Relaxed structures: Cm AlGa3N4(010) [wurtzite (11-20)] on Cm ScAl3N4(010) [wurtzite (11-20)]

1 cell of AlGa3N4(010) on 1 of ScAl3N4(010), with [001] along [001]; the film is strained by +2.1% and −1.6% in the plane and −0.2% along its normal. The learned potential PET-MAD placed the film on the substrate, for up to three pairs of terminations. DFT then relaxed up to 6 Å on each side of the interface, with the rest of the substrate held and the rest of the film rigid, and the same atoms of each slab alone.

The strained slab of Cm AlGa3N4(010) [wurtzite (11-20)] alone (12 Al, 36 Ga and 48 N atoms), relaxed in r2SCAN+rVV10:
96
Lattice="5.592 0 0 0.0003 10.1111 0 0 0 30.72" pbc="T T F"
N 2.733 1.963 6.649
N 4.583 4.475 6.716
N 2.758 6.947 6.689
N 4.614 9.543 6.76
Ga 2.918 0.157 6.902
Ga 4.437 2.663 6.892
Al 2.943 5.189 6.928
Ga 4.418 7.728 6.891
Al 5.562 0.028 8.238
Ga 1.798 2.572 8.208
Ga 5.575 5.088 8.224
Ga 1.808 7.612 8.207
N 5.565 1.918 8.252
N 1.849 4.516 8.28
N 5.565 7.016 8.253
N 1.767 9.551 8.26
N 2.756 1.974 9.83
N 4.582 4.506 9.846
N 2.765 6.987 9.835
Ga 2.766 0.037 9.859
Ga 4.615 2.563 9.857
Al 2.766 5.093 9.867
Ga 4.61 7.634 9.854
N 4.653 9.586 9.853
Al 5.559 0.036 11.418
N 5.571 1.927 11.417
Ga 1.82 2.577 11.411
N 1.848 4.527 11.425
Ga 5.557 5.092 11.416
N 5.567 7.026 11.417
Ga 1.828 7.614 11.409
N 1.777 9.557 11.418
Ga 2.762 0.029 12.991
N 2.768 1.97 12.991
Ga 4.621 2.561 12.991
N 4.571 4.505 12.991
Al 2.76 5.096 12.991
N 2.773 6.99 12.991
Ga 4.619 7.633 12.991
N 4.652 9.585 12.991
Al 5.556 0.04 14.568
N 5.569 1.934 14.569
Ga 1.823 2.577 14.569
N 1.856 4.529 14.569
Ga 5.558 5.085 14.568
N 5.564 7.026 14.569
Ga 1.825 7.616 14.569
N 1.775 9.561 14.569
Ga 2.762 0.029 16.146
N 2.768 1.97 16.146
Ga 4.621 2.561 16.147
N 4.571 4.505 16.147
Al 2.76 5.096 16.146
N 2.773 6.99 16.147
Ga 4.619 7.633 16.146
N 4.652 9.585 16.146
Al 5.556 0.04 17.724
N 5.569 1.934 17.725
Ga 1.823 2.577 17.724
N 1.856 4.529 17.724
Ga 5.558 5.085 17.724
N 5.564 7.026 17.724
Ga 1.825 7.616 17.725
N 1.775 9.561 17.724
Ga 2.762 0.029 19.302
N 2.768 1.97 19.302
Ga 4.621 2.561 19.302
N 4.571 4.505 19.302
Al 2.76 5.096 19.302
N 2.773 6.99 19.302
Ga 4.619 7.633 19.302
N 4.652 9.585 19.302
Al 5.562 0.042 20.853
N 5.557 1.935 20.887
Ga 1.812 2.579 20.858
N 1.858 4.534 20.87
Ga 5.562 5.092 20.853
N 5.551 7.033 20.893
Ga 1.818 7.622 20.857
N 1.786 9.564 20.878
N 4.645 9.574 22.442
Ga 2.779 0.035 22.496
N 2.766 1.966 22.464
Ga 4.601 2.562 22.509
N 4.567 4.504 22.457
Al 2.771 5.085 22.476
N 2.763 6.974 22.468
Ga 4.59 7.631 22.509
Al 0.146 0.139 23.783
Ga 1.614 2.674 23.816
Ga 0.139 5.215 23.8
Ga 1.633 7.727 23.815
N 5.547 1.894 24.032
N 1.831 4.484 23.961
N 1.785 9.535 24.007
N 5.527 7.017 24.069
